Relaxed structures from a DFT study of B at the coincidence interface of Mo(110) with N-terminated TiN(111)

They can include metastable forms and reference structures, such as a clean host or a free molecule. Learned potentials proposed many of the starting structures, and made any amorphous part.

A periodic cell (BMo83N52Ti39), relaxed in r2SCAN with the first 40 atoms held:
175
Lattice="7.2762 2.5725 0 -1.819 12.8626 0 -0.2757 -3.5504 21.373" pbc="T T T"
Ti 0.015 -1.74 17.378
Ti 2.944 -1.738 17.407
Ti 1.447 0.794 17.412
Ti 4.363 0.821 17.388
Ti 2.827 3.326 17.446
Ti 5.783 3.336 17.439
Ti 4.052 11.103 17.44
Ti -0.108 3.313 17.484
Ti 4.223 5.902 17.507
Ti -0.28 8.522 17.497
Ti 1.272 5.947 17.57
Ti 2.655 8.497 17.606
Ti 5.615 8.504 17.551
N -0.018 -0.075 18.58
N 2.939 -0.001 18.638
N 1.364 2.379 18.619
N 4.292 2.438 18.578
N 1.493 -2.5 18.743
N 5.896 0.07 18.739
N 2.763 4.922 18.721
N 5.657 4.893 18.734
N -0.099 4.889 18.769
N 4.308 7.502 18.804
N 2.532 10.395 18.79
N 5.403 10.395 18.83
N 1.118 7.726 18.938
Mo 1.327 3.854 20.045
Mo 0.167 -1.526 20.117
Mo 2.932 -1.48 20.129
Mo 4.039 3.883 20.07
Mo 5.771 6.43 20.092
Mo 2.882 6.502 20.074
Mo -0.609 1.146 20.228
Mo 2.06 1.147 20.243
Mo 4.737 1.131 20.185
Mo -0.511 8.806 20.2
Mo 3.935 11.397 20.162
Mo 0.17 6.25 20.304
Mo 4.79 8.903 20.287
Mo 2.164 9.014 20.381
Mo 6.902 3.449 1.04
Mo 1.465 3.45 1.001
Mo 4.179 3.453 1.027
Mo 5.999 6.045 0.963
Mo 0.529 6.071 0.998
Mo 3.25 6.069 0.96
Mo 2.367 8.634 1.017
Mo 5.079 8.653 1.008
Mo 2.338 0.898 1.075
Mo -0.384 8.61 1.098
Mo -1.291 11.195 1.114
Mo 1.444 11.178 1.124
Mo 4.175 11.173 1.107
Mo 3.264 13.783 1.144
Mo -0.361 4.775 3.241
Mo 2.355 4.774 3.235
Mo 5.065 4.77 3.239
Mo 4.196 7.344 3.241
Mo 0.503 2.2 3.266
Mo 3.223 2.197 3.283
Mo 5.958 2.198 3.293
Mo 1.464 7.344 3.258
Mo 0.531 9.901 3.316
Mo 3.273 9.905 3.303
Mo 6.007 9.903 3.289
Mo -0.401 12.479 3.301
Mo 2.331 12.479 3.322
Mo 5.066 12.476 3.333
Mo 3.304 6.116 5.418
Mo 2.32 0.906 5.498
Mo 5.025 0.896 5.52
Mo 1.436 3.5 5.465
Mo 4.147 3.494 5.479
Mo 6.862 3.451 5.457
Mo 0.564 6.065 5.48
Mo 6.002 6.063 5.477
Mo -0.381 8.623 5.514
Mo 2.361 8.641 5.497
Mo 5.106 8.641 5.494
Mo -1.328 11.177 5.51
Mo 1.408 11.187 5.515
Mo 4.151 11.189 5.521
Mo 0.435 2.039 7.64
Mo 2.598 4.999 7.622
Mo 1.341 -0.448 7.734
Mo 5.869 2.135 7.714
Mo 3.125 2.208 7.748
Mo -0.296 4.807 7.699
Mo 5.162 4.811 7.718
Mo 1.496 7.385 7.721
Mo 4.253 7.415 7.733
Mo 2.242 12.437 7.742
Mo -1.252 7.35 7.754
Mo 0.489 9.882 7.769
Mo 3.264 9.892 7.761
Mo 4.995 12.442 7.767
B 1.369 3.728 8.701
Mo 4.574 0.756 10.024
Mo 1.23 5.838 9.994
Mo -0.206 8.45 10.033
Mo 5.585 8.439 10.035
Mo 2.68 8.455 10.045
Mo 4.178 11.044 10.035
Mo -1.594 11.084 10.033
Mo 1.3 11.056 10.024
Mo 1.597 0.753 10.092
Mo -0.23 3.323 10.088
Mo 5.866 3.314 10.07
Mo 4.18 5.903 10.084
Mo 2.966 3.357 10.169
N 3.062 -0.072 11.297
N 0.072 -0.045 11.304
N 1.385 2.535 11.322
N -0.202 5.054 11.338
N 1.235 7.572 11.319
N -0.193 10.189 11.315
N 2.707 10.178 11.328
N 5.608 10.167 11.335
N 4.168 12.78 11.307
N 4.425 2.476 11.352
N 2.719 5.104 11.357
N 5.663 5.062 11.391
N 4.151 7.627 11.353
Ti 1.538 -0.932 12.521
Ti 5.864 1.646 12.542
Ti 2.913 1.653 12.548
Ti 2.648 11.911 12.541
Ti -0.044 1.66 12.578
Ti 1.325 4.212 12.598
Ti 4.273 4.23 12.588
Ti -0.194 6.763 12.612
Ti 2.729 6.767 12.615
Ti 5.66 6.779 12.612
Ti -1.696 9.33 12.565
Ti 1.233 9.324 12.581
Ti 4.157 9.334 12.608
N 0.08 -1.803 13.74
N 1.465 0.775 13.727
N 4.413 0.77 13.734
N -0.117 3.359 13.791
N 2.833 3.352 13.768
N 5.789 3.351 13.754
N 1.276 5.924 13.815
N 4.212 5.93 13.815
N -0.227 8.476 13.794
N 2.693 8.48 13.811
N 5.621 8.49 13.819
N 4.119 11.05 13.777
N 1.188 11.05 13.755
Ti 0.02 -0.084 14.986
Ti 2.952 -0.088 14.984
Ti 5.886 -0.101 15.006
Ti 1.385 2.478 14.988
Ti 4.341 2.489 14.99
Ti 2.763 5.051 15.038
Ti 5.715 5.053 15.009
Ti -0.28 10.193 15.021
Ti -0.169 5.051 15.073
Ti 1.243 7.625 15.099
Ti 4.167 7.633 15.092
Ti 2.659 10.19 15.05
Ti 5.595 10.198 15.069
N 1.49 -0.931 16.188
N 4.421 -0.927 16.216
N -0.065 1.629 16.212
N 2.883 1.636 16.186
N 5.826 1.642 16.178
N 4.27 4.201 16.24
N 1.319 4.204 16.285
N -0.208 6.77 16.34
N 2.723 6.771 16.343
N 5.661 6.769 16.307
N 1.207 9.346 16.302
N 4.127 9.342 16.337
N -1.735 9.353 16.251

A periodic cell (BMo83N52Ti39), relaxed in r2SCAN with the first 40 atoms held:
175
Lattice="7.2762 2.5725 0 -1.819 12.8626 0 -0.2757 -3.5504 21.373" pbc="T T T"
Ti 0.015 -1.74 17.378
Ti 2.944 -1.738 17.407
Ti 1.447 0.794 17.412
Ti 4.363 0.821 17.388
Ti 2.827 3.326 17.446
Ti 5.783 3.336 17.439
Ti 4.052 11.103 17.44
Ti -0.108 3.313 17.484
Ti 4.223 5.902 17.507
Ti -0.28 8.522 17.497
Ti 1.272 5.947 17.57
Ti 2.655 8.497 17.606
Ti 5.615 8.504 17.551
N -0.018 -0.075 18.58
N 2.939 -0.001 18.638
N 1.364 2.379 18.619
N 4.292 2.438 18.578
N 1.493 -2.5 18.743
N 5.896 0.07 18.739
N 2.763 4.922 18.721
N 5.657 4.893 18.734
N -0.099 4.889 18.769
N 4.308 7.502 18.804
N 2.532 10.395 18.79
N 5.403 10.395 18.83
N 1.118 7.726 18.938
Mo 1.327 3.854 20.045
Mo 0.167 -1.526 20.117
Mo 2.932 -1.48 20.129
Mo 4.039 3.883 20.07
Mo 5.771 6.43 20.092
Mo 2.882 6.502 20.074
Mo -0.609 1.146 20.228
Mo 2.06 1.147 20.243
Mo 4.737 1.131 20.185
Mo -0.511 8.806 20.2
Mo 3.935 11.397 20.162
Mo 0.17 6.25 20.304
Mo 4.79 8.903 20.287
Mo 2.164 9.014 20.381
Mo 1.481 3.452 1.004
Mo 4.192 3.456 1.03
Mo 6.916 3.454 1.041
Mo 6.009 6.048 0.962
Mo 0.543 6.074 0.999
Mo 3.263 6.069 0.965
Mo 2.378 8.636 1.013
Mo 5.09 8.654 1.012
Mo 2.352 0.898 1.073
Mo -0.367 8.608 1.1
Mo -1.277 11.198 1.117
Mo 1.456 11.178 1.124
Mo 4.19 11.173 1.105
Mo 3.278 13.785 1.144
Mo -0.329 4.781 3.235
Mo 2.384 4.783 3.245
Mo 4.211 7.355 3.238
Mo 0.537 2.206 3.251
Mo 3.255 2.207 3.29
Mo 5.986 2.203 3.296
Mo 5.092 4.776 3.251
Mo 1.496 7.342 3.276
Mo 0.553 9.903 3.318
Mo 3.293 9.909 3.302
Mo 6.032 9.909 3.291
Mo -0.382 12.486 3.301
Mo 2.359 12.483 3.315
Mo 5.094 12.48 3.332
Mo 6.07 6.138 5.404
Mo 2.349 0.881 5.468
Mo 5.08 0.908 5.508
Mo 1.497 3.506 5.484
Mo 4.206 3.519 5.48
Mo 6.913 3.502 5.495
Mo 0.603 6.082 5.495
Mo 3.337 6.082 5.491
Mo -0.353 8.628 5.52
Mo 2.389 8.633 5.502
Mo 5.129 8.658 5.488
Mo -1.301 11.19 5.521
Mo 1.439 11.182 5.512
Mo 4.179 11.196 5.516
Mo 5.43 5.067 7.624
Mo 1.364 -0.437 7.733
Mo 3.195 2.027 7.664
Mo 0.675 2.249 7.728
Mo 5.895 2.2 7.729
Mo 2.516 4.807 7.719
Mo -0.228 4.881 7.721
Mo 1.538 7.373 7.745
Mo 4.279 7.416 7.71
Mo 2.298 12.415 7.747
Mo -1.222 7.344 7.757
Mo 0.51 9.881 7.769
Mo 3.284 9.894 7.766
Mo 5.024 12.445 7.756
B 4.239 3.714 8.639
Mo 4.141 5.838 9.995
Mo 1.214 5.874 10.04
Mo 2.675 8.446 10.039
Mo -0.22 8.47 10.043
Mo 5.57 8.456 10.046
Mo 4.176 11.043 10.034
Mo -1.617 11.057 10.018
Mo 1.295 11.072 10.033
Mo 1.544 0.755 10.089
Mo 4.543 0.759 10.072
Mo -0.176 3.338 10.081
Mo 2.705 3.309 10.111
Mo 5.891 3.356 10.105
N 0.061 -0.085 11.336
N 3.02 -0.063 11.305
N 4.334 2.533 11.305
N -0.22 5.067 11.35
N 2.714 5.062 11.335
N 5.645 5.099 11.336
N 1.225 7.599 11.342
N 4.136 7.575 11.316
N -0.208 10.199 11.319
N 2.699 10.178 11.326
N 5.601 10.173 11.336
N 4.16 12.774 11.306
N 1.302 2.499 11.387
Ti 1.51 -0.935 12.533
Ti 5.841 1.636 12.537
Ti 2.636 11.915 12.537
Ti -0.078 1.66 12.577
Ti 2.878 1.657 12.555
Ti 1.3 4.219 12.598
Ti 4.249 4.221 12.58
Ti -0.204 6.763 12.615
Ti 2.72 6.771 12.608
Ti 5.64 6.771 12.605
Ti -1.716 9.328 12.567
Ti 1.219 9.331 12.588
Ti 4.145 9.324 12.588
N 0.062 -1.807 13.743
N 1.444 0.773 13.74
N 4.389 0.776 13.726
N 5.762 3.348 13.747
N -0.136 3.359 13.796
N 2.812 3.354 13.766
N 1.265 5.925 13.814
N 4.199 5.926 13.805
N -0.239 8.477 13.795
N 2.686 8.478 13.807
N 5.608 8.489 13.811
N 4.106 11.044 13.774
N 1.178 11.054 13.758
Ti -0.002 -0.084 14.985
Ti 2.949 -0.093 14.988
Ti 5.871 -0.094 15.001
Ti 1.368 2.479 14.988
Ti 4.326 2.492 14.986
Ti 2.755 5.052 15.036
Ti 5.695 5.052 15.01
Ti -0.285 10.189 15.027
Ti 2.651 10.188 15.048
Ti -0.183 5.051 15.069
Ti 1.236 7.622 15.095
Ti 4.159 7.629 15.09
Ti 5.587 10.198 15.071
N 1.481 -0.929 16.186
N 4.418 -0.932 16.217
N -0.072 1.63 16.212
N 2.874 1.636 16.185
N 5.816 1.641 16.179
N 4.261 4.201 16.242
N -1.744 9.354 16.25
N 1.314 4.204 16.284
N -0.211 6.77 16.34
N 2.719 6.771 16.343
N 5.656 6.769 16.307
N 1.203 9.345 16.301
N 4.124 9.339 16.336

A periodic cell (BMo83N52Ti39), relaxed in r2SCAN with the first 40 atoms held:
175
Lattice="7.2762 2.5725 0 -1.819 12.8626 0 -0.2757 -3.5504 21.373" pbc="T T T"
Ti 0.015 -1.74 17.378
Ti 2.944 -1.738 17.407
Ti 1.447 0.794 17.412
Ti 4.363 0.821 17.388
Ti 2.827 3.326 17.446
Ti 5.783 3.336 17.439
Ti 4.052 11.103 17.44
Ti -0.108 3.313 17.484
Ti 4.223 5.902 17.507
Ti -0.28 8.522 17.497
Ti 1.272 5.947 17.57
Ti 2.655 8.497 17.606
Ti 5.615 8.504 17.551
N -0.018 -0.075 18.58
N 2.939 -0.001 18.638
N 1.364 2.379 18.619
N 4.292 2.438 18.578
N 1.493 -2.5 18.743
N 5.896 0.07 18.739
N 2.763 4.922 18.721
N 5.657 4.893 18.734
N -0.099 4.889 18.769
N 4.308 7.502 18.804
N 2.532 10.395 18.79
N 5.403 10.395 18.83
N 1.118 7.726 18.938
Mo 1.327 3.854 20.045
Mo 0.167 -1.526 20.117
Mo 2.932 -1.48 20.129
Mo 4.039 3.883 20.07
Mo 5.771 6.43 20.092
Mo 2.882 6.502 20.074
Mo -0.609 1.146 20.228
Mo 2.06 1.147 20.243
Mo 4.737 1.131 20.185
Mo -0.511 8.806 20.2
Mo 3.935 11.397 20.162
Mo 0.17 6.25 20.304
Mo 4.79 8.903 20.287
Mo 2.164 9.014 20.381
Mo 1.468 3.433 1
Mo 4.184 3.438 1.028
Mo 6.909 3.435 1.039
Mo 0.537 6.049 1
Mo 3.256 6.047 0.964
Mo 6.001 6.029 0.963
Mo 2.378 8.608 1.011
Mo 5.089 8.626 1.006
Mo 2.345 0.882 1.07
Mo -0.366 8.578 1.089
Mo 4.189 11.148 1.099
Mo -1.283 11.175 1.107
Mo 1.455 11.155 1.116
Mo 3.272 13.765 1.136
Mo -0.354 4.736 3.247
Mo 2.359 4.741 3.242
Mo 0.512 2.173 3.263
Mo 3.232 2.172 3.27
Mo 5.975 2.17 3.279
Mo 5.071 4.739 3.256
Mo 1.484 7.296 3.27
Mo 4.205 7.302 3.252
Mo 0.549 9.857 3.301
Mo 3.294 9.854 3.284
Mo 6.022 9.86 3.285
Mo -0.383 12.443 3.288
Mo 2.351 12.438 3.299
Mo 5.088 12.43 3.304
Mo 2.354 0.869 5.468
Mo 6.895 3.438 5.464
Mo 1.445 3.455 5.48
Mo 4.166 3.464 5.466
Mo 0.555 6.015 5.492
Mo 3.283 6.013 5.497
Mo 6.003 6.017 5.492
Mo -0.356 8.566 5.503
Mo 2.378 8.573 5.497
Mo 5.105 8.579 5.491
Mo -1.291 11.133 5.477
Mo 1.471 11.112 5.464
Mo 4.188 11.136 5.502
Mo 3.241 13.7 5.453
Mo 1.548 -0.538 7.58
Mo 5.87 2.071 7.597
Mo 3.215 2.131 7.697
Mo 0.543 2.16 7.704
Mo -0.298 4.787 7.713
Mo 2.423 4.775 7.72
Mo 5.126 4.773 7.736
Mo 1.522 7.314 7.741
Mo 4.256 7.327 7.729
Mo 0.541 9.824 7.748
Mo 2.337 12.385 7.723
Mo 5.055 12.402 7.741
Mo -1.231 7.298 7.755
Mo 3.302 9.846 7.756
B 0.081 0.259 8.845
Mo 4.521 0.746 10.029
Mo -0.216 8.488 10.04
Mo 2.671 8.462 10.041
Mo 5.559 8.459 10.048
Mo 1.303 11.044 10.009
Mo 4.177 11.053 10.024
Mo -1.622 11.166 10.009
Mo 2.848 3.309 10.063
Mo -0.172 3.381 10.072
Mo 1.221 5.891 10.061
Mo 4.152 5.901 10.072
Mo 1.574 0.86 10.166
Mo 5.809 3.412 10.165
N 3.046 -0.066 11.305
N 4.33 2.531 11.326
N 1.365 2.585 11.344
N 1.222 7.622 11.344
N -0.222 10.229 11.295
N 2.703 10.191 11.322
N 5.599 10.19 11.334
N 4.167 12.805 11.284
N 0.047 -0.035 11.413
N -0.223 5.089 11.361
N 2.718 5.087 11.353
N 5.661 5.138 11.364
N 4.135 7.632 11.355
Ti 2.641 11.925 12.525
Ti 1.535 -0.918 12.551
Ti -0.075 1.686 12.571
Ti 2.889 1.692 12.568
Ti 5.832 1.656 12.55
Ti 1.308 4.249 12.601
Ti 4.245 4.256 12.599
Ti -0.21 6.789 12.622
Ti 2.717 6.798 12.614
Ti 5.649 6.796 12.623
Ti -1.71 9.356 12.561
Ti 1.219 9.353 12.581
Ti 4.146 9.354 12.606
N 0.062 -1.788 13.741
N 1.449 0.797 13.741
N 4.393 0.786 13.734
N 5.77 3.371 13.75
N -0.125 3.377 13.801
N 2.818 3.377 13.78
N 1.266 5.944 13.817
N 4.198 5.95 13.815
N -0.239 8.498 13.794
N 2.684 8.498 13.813
N 5.611 8.507 13.82
N 1.182 11.067 13.761
N 4.109 11.066 13.777
Ti 0.003 -0.069 14.983
Ti 2.953 -0.081 14.99
Ti 5.876 -0.086 15.003
Ti 1.376 2.492 14.997
Ti 4.333 2.504 14.998
Ti 2.758 5.067 15.044
Ti 5.703 5.067 15.018
Ti -0.29 10.202 15.024
Ti 2.647 10.204 15.048
Ti -0.178 5.067 15.079
Ti 1.234 7.637 15.096
Ti 4.162 7.644 15.098
Ti 5.588 10.211 15.071
N 1.483 -0.923 16.187
N 4.42 -0.924 16.219
N -0.069 1.637 16.215
N 2.877 1.643 16.186
N 5.821 1.648 16.18
N 4.265 4.208 16.244
N 1.315 4.213 16.288
N -0.212 6.779 16.344
N 2.719 6.78 16.344
N 5.658 6.778 16.311
N 4.122 9.349 16.337
N -1.742 9.361 16.252
N 1.201 9.353 16.301

A periodic cell (BMo83N52Ti39), relaxed in r2SCAN with the first 40 atoms held:
175
Lattice="7.2762 2.5725 0 -1.819 12.8626 0 -0.2757 -3.5504 21.373" pbc="T T T"
Ti 0.015 -1.74 17.378
Ti 2.944 -1.738 17.407
Ti 1.447 0.794 17.412
Ti 4.363 0.821 17.388
Ti 2.827 3.326 17.446
Ti 5.783 3.336 17.439
Ti 4.052 11.103 17.44
Ti -0.108 3.313 17.484
Ti 4.223 5.902 17.507
Ti -0.28 8.522 17.497
Ti 1.272 5.947 17.57
Ti 2.655 8.497 17.606
Ti 5.615 8.504 17.551
N -0.018 -0.075 18.58
N 2.939 -0.001 18.638
N 1.364 2.379 18.619
N 4.292 2.438 18.578
N 1.493 -2.5 18.743
N 5.896 0.07 18.739
N 2.763 4.922 18.721
N 5.657 4.893 18.734
N -0.099 4.889 18.769
N 4.308 7.502 18.804
N 2.532 10.395 18.79
N 5.403 10.395 18.83
N 1.118 7.726 18.938
Mo 1.327 3.854 20.045
Mo 0.167 -1.526 20.117
Mo 2.932 -1.48 20.129
Mo 4.039 3.883 20.07
Mo 5.771 6.43 20.092
Mo 2.882 6.502 20.074
Mo -0.609 1.146 20.228
Mo 2.06 1.147 20.243
Mo 4.737 1.131 20.185
Mo -0.511 8.806 20.2
Mo 3.935 11.397 20.162
Mo 0.17 6.25 20.304
Mo 4.79 8.903 20.287
Mo 2.164 9.014 20.381
Mo 1.494 3.455 1.003
Mo 4.211 3.457 1.032
Mo 6.933 3.455 1.044
Mo 6.025 6.047 0.969
Mo 0.556 6.073 0.999
Mo 3.28 6.072 0.964
Mo 2.397 8.635 1.016
Mo 5.105 8.655 1.008
Mo 2.369 0.901 1.074
Mo -0.349 8.606 1.096
Mo -1.261 11.2 1.117
Mo 1.474 11.179 1.126
Mo 4.205 11.174 1.106
Mo 3.297 13.782 1.14
Mo -0.313 4.79 3.233
Mo 2.42 4.793 3.231
Mo 0.568 2.21 3.265
Mo 3.297 2.211 3.272
Mo 6.029 2.214 3.3
Mo 5.131 4.786 3.262
Mo 1.524 7.349 3.274
Mo 4.252 7.351 3.258
Mo 0.586 9.909 3.317
Mo 3.321 9.909 3.303
Mo 6.058 9.911 3.289
Mo -0.345 12.49 3.303
Mo 2.385 12.49 3.314
Mo 5.129 12.483 3.323
Mo 1.567 3.584 5.394
Mo 2.415 0.938 5.504
Mo -0.292 0.953 5.502
Mo 4.278 3.522 5.481
Mo 0.627 6.099 5.483
Mo 3.379 6.097 5.501
Mo 6.111 6.094 5.497
Mo -0.318 8.634 5.514
Mo 2.425 8.636 5.507
Mo 5.162 8.646 5.495
Mo -1.238 11.2 5.505
Mo 1.48 11.194 5.52
Mo 4.218 11.189 5.511
Mo 3.309 13.747 5.479
Mo 0.972 2.543 7.623
Mo 1.417 -0.382 7.719
Mo 5.983 2.035 7.682
Mo 3.467 2.249 7.719
Mo 5.322 4.805 7.746
Mo -0.207 4.873 7.695
Mo 2.573 4.906 7.719
Mo 1.571 7.372 7.745
Mo 4.329 7.393 7.734
Mo -1.191 7.338 7.763
Mo 0.551 9.88 7.761
Mo 3.313 9.895 7.765
Mo 2.336 12.433 7.751
Mo 5.092 12.422 7.754
B -0.176 1.134 8.599
Mo -0.223 3.273 9.998
Mo 1.199 5.891 10.046
Mo 4.13 5.888 10.045
Mo 5.565 8.443 10.041
Mo -0.22 8.469 10.041
Mo 2.663 8.466 10.046
Mo 1.269 11.061 10.024
Mo 4.179 11.056 10.035
Mo 1.538 0.788 10.057
Mo 4.482 0.77 10.099
Mo 2.742 3.336 10.073
Mo -1.638 11.044 10.052
Mo 5.658 3.289 10.158
N 2.97 -0.08 11.325
N 0.01 -0.05 11.301
N 1.293 2.523 11.321
N -0.233 5.013 11.312
N 2.696 5.078 11.343
N 5.632 5.072 11.333
N 1.219 7.603 11.342
N 4.124 7.611 11.344
N -0.216 10.194 11.319
N 2.686 10.191 11.325
N 5.595 10.174 11.335
N 4.125 12.78 11.31
N 4.214 2.503 11.382
Ti 1.481 -0.943 12.54
Ti 5.798 1.64 12.539
Ti 2.606 11.915 12.535
Ti -0.106 1.657 12.565
Ti 2.846 1.656 12.568
Ti 1.278 4.214 12.585
Ti 4.218 4.227 12.588
Ti -0.219 6.756 12.598
Ti 2.708 6.773 12.613
Ti 5.629 6.773 12.601
Ti -1.731 9.335 12.563
Ti 1.203 9.33 12.588
Ti 4.132 9.334 12.597
N 0.035 -1.802 13.739
N 1.415 0.772 13.738
N 4.366 0.77 13.738
N 5.742 3.348 13.745
N -0.149 3.357 13.788
N 2.787 3.356 13.774
N 1.251 5.924 13.808
N 4.186 5.927 13.806
N -0.253 8.473 13.791
N 2.674 8.481 13.809
N 5.6 8.488 13.808
N 4.093 11.049 13.775
N 1.161 11.052 13.759
Ti -0.018 -0.082 14.983
Ti 2.93 -0.095 14.991
Ti 5.866 -0.097 15
Ti 1.348 2.478 14.993
Ti 4.308 2.492 14.988
Ti 2.74 5.052 15.034
Ti 5.687 5.053 15.008
Ti -0.299 10.194 15.024
Ti -0.191 5.05 15.067
Ti 1.226 7.625 15.097
Ti 4.152 7.628 15.088
Ti 2.641 10.187 15.051
Ti 5.581 10.193 15.073
N 1.471 -0.93 16.187
N 4.41 -0.929 16.215
N -0.082 1.629 16.214
N 2.865 1.637 16.186
N 5.807 1.64 16.18
N 4.256 4.202 16.241
N -1.748 9.352 16.249
N 1.307 4.204 16.283
N -0.215 6.768 16.338
N 2.715 6.771 16.342
N 5.652 6.77 16.308
N 1.196 9.346 16.3
N 4.118 9.34 16.335

A periodic cell (BMo82N52Ti39), relaxed in r2SCAN with the first 40 atoms held:
174
Lattice="7.2762 2.5725 0 -1.819 12.8626 0 -0.2757 -3.5504 21.373" pbc="T T T"
Ti 0.015 -1.74 17.378
Ti 2.944 -1.738 17.407
Ti 1.447 0.794 17.412
Ti 4.363 0.821 17.388
Ti 2.827 3.326 17.446
Ti 5.783 3.336 17.439
Ti 4.052 11.103 17.44
Ti -0.108 3.313 17.484
Ti 4.223 5.902 17.507
Ti -0.28 8.522 17.497
Ti 1.272 5.947 17.57
Ti 2.655 8.497 17.606
Ti 5.615 8.504 17.551
N -0.018 -0.075 18.58
N 2.939 -0.001 18.638
N 1.364 2.379 18.619
N 4.292 2.438 18.578
N 1.493 -2.5 18.743
N 5.896 0.07 18.739
N 2.763 4.922 18.721
N 5.657 4.893 18.734
N -0.099 4.889 18.769
N 4.308 7.502 18.804
N 2.532 10.395 18.79
N 5.403 10.395 18.83
N 1.118 7.726 18.938
Mo 1.327 3.854 20.045
Mo 0.167 -1.526 20.117
Mo 2.932 -1.48 20.129
Mo 4.039 3.883 20.07
Mo 5.771 6.43 20.092
Mo 2.882 6.502 20.074
Mo -0.609 1.146 20.228
Mo 2.06 1.147 20.243
Mo 4.737 1.131 20.185
Mo -0.511 8.806 20.2
Mo 3.935 11.397 20.162
Mo 0.17 6.25 20.304
Mo 4.79 8.903 20.287
Mo 2.164 9.014 20.381
Mo 1.478 3.44 1.016
Mo 4.192 3.444 1.043
Mo 6.008 6.033 0.975
Mo 0.543 6.056 1.007
Mo 3.263 6.052 0.974
Mo 2.382 8.619 1.02
Mo 5.092 8.635 1.022
Mo 2.35 0.888 1.085
Mo 6.916 3.442 1.056
Mo -0.366 8.592 1.105
Mo -1.28 11.187 1.124
Mo 1.457 11.167 1.132
Mo 4.19 11.161 1.112
Mo 3.278 13.774 1.152
Mo 0.527 2.181 3.289
Mo 3.258 2.182 3.309
Mo 5.991 2.185 3.325
Mo -0.34 4.743 3.268
Mo 2.377 4.749 3.266
Mo 5.091 4.751 3.282
Mo 1.492 7.308 3.288
Mo 4.216 7.316 3.269
Mo 0.554 9.88 3.324
Mo 3.294 9.879 3.31
Mo 6.029 9.878 3.297
Mo -0.378 12.465 3.324
Mo 2.358 12.461 3.326
Mo 5.092 12.458 3.344
Mo 2.36 0.882 5.51
Mo 1.476 3.459 5.509
Mo 4.203 3.467 5.52
Mo 6.918 3.469 5.543
Mo 0.565 6.028 5.497
Mo 3.316 6.026 5.524
Mo 6.025 6.026 5.525
Mo -0.351 8.595 5.527
Mo 2.382 8.591 5.514
Mo 5.118 8.598 5.507
Mo -1.278 11.165 5.541
Mo 1.46 11.159 5.515
Mo 4.191 11.16 5.52
Mo 3.278 13.753 5.541
Mo 1.431 -0.437 7.735
Mo 3.316 2.144 7.742
Mo -0.294 4.772 7.724
Mo 2.424 4.816 7.699
Mo 1.516 7.329 7.748
Mo 4.266 7.339 7.739
Mo 2.342 12.399 7.733
Mo 0.625 2.229 7.777
Mo 6.03 2.172 7.839
Mo -1.221 7.302 7.76
Mo 0.532 9.856 7.781
Mo 3.297 9.856 7.761
Mo 5.062 12.425 7.78
Mo 5.156 4.686 7.886
B 4.748 2.947 9.575
Mo 4.577 0.694 10.036
Mo 2.622 3.432 10.007
Mo 1.144 5.888 10.047
Mo -0.22 8.454 10.041
Mo 4.178 11.002 10.018
Mo 1.318 11.086 10.021
Mo 1.437 0.695 10.112
Mo -0.235 3.33 10.097
Mo 4.115 5.906 10.082
Mo 2.667 8.444 10.054
Mo 5.546 8.459 10.052
Mo -1.596 11.028 10.072
N 4.409 2.648 11.024
N 0.013 -0.081 11.324
N 2.999 -0.03 11.256
N 1.309 2.526 11.312
N 2.68 5.097 11.342
N -0.183 10.184 11.325
N 2.701 10.184 11.33
N 4.161 12.746 11.308
N -0.252 5.073 11.364
N 5.636 5.141 11.382
N 1.219 7.605 11.358
N 4.129 7.63 11.371
N 5.603 10.178 11.351
Ti -0.124 1.634 12.448
Ti 1.528 -0.931 12.5
Ti 2.886 1.676 12.486
Ti 5.883 1.679 12.456
Ti 4.272 4.209 12.506
Ti 2.622 11.942 12.527
Ti 1.301 4.219 12.592
Ti -0.204 6.768 12.631
Ti 2.716 6.772 12.625
Ti 5.631 6.789 12.612
Ti -1.716 9.339 12.575
Ti 1.219 9.344 12.599
Ti 4.143 9.349 12.615
N 0.063 -1.79 13.726
N 1.444 0.795 13.693
N 4.384 0.798 13.686
N 2.817 3.351 13.732
N 5.761 3.353 13.71
N -0.141 3.347 13.772
N 1.261 5.922 13.818
N 4.195 5.928 13.803
N -0.244 8.488 13.804
N 2.682 8.485 13.818
N 5.606 8.509 13.838
N 1.188 11.063 13.764
N 4.099 11.065 13.779
Ti -0.01 -0.076 14.963
Ti 2.942 -0.084 14.973
Ti 5.86 -0.074 14.981
Ti 1.37 2.475 14.965
Ti 4.317 2.49 14.966
Ti 2.754 5.034 15.017
Ti 5.694 5.049 14.998
Ti -0.284 10.205 15.022
Ti -0.183 5.06 15.083
Ti 1.234 7.624 15.101
Ti 4.158 7.642 15.104
Ti 2.653 10.198 15.057
Ti 5.588 10.205 15.087
N 1.476 -0.918 16.177
N 4.416 -0.922 16.213
N -0.071 1.632 16.201
N 2.872 1.639 16.172
N 5.815 1.652 16.166
N 4.263 4.198 16.232
N -1.748 9.368 16.247
N 1.314 4.2 16.279
N -0.211 6.774 16.346
N 2.721 6.765 16.341
N 5.657 6.765 16.305
N 4.123 9.345 16.34
N 1.2 9.351 16.301
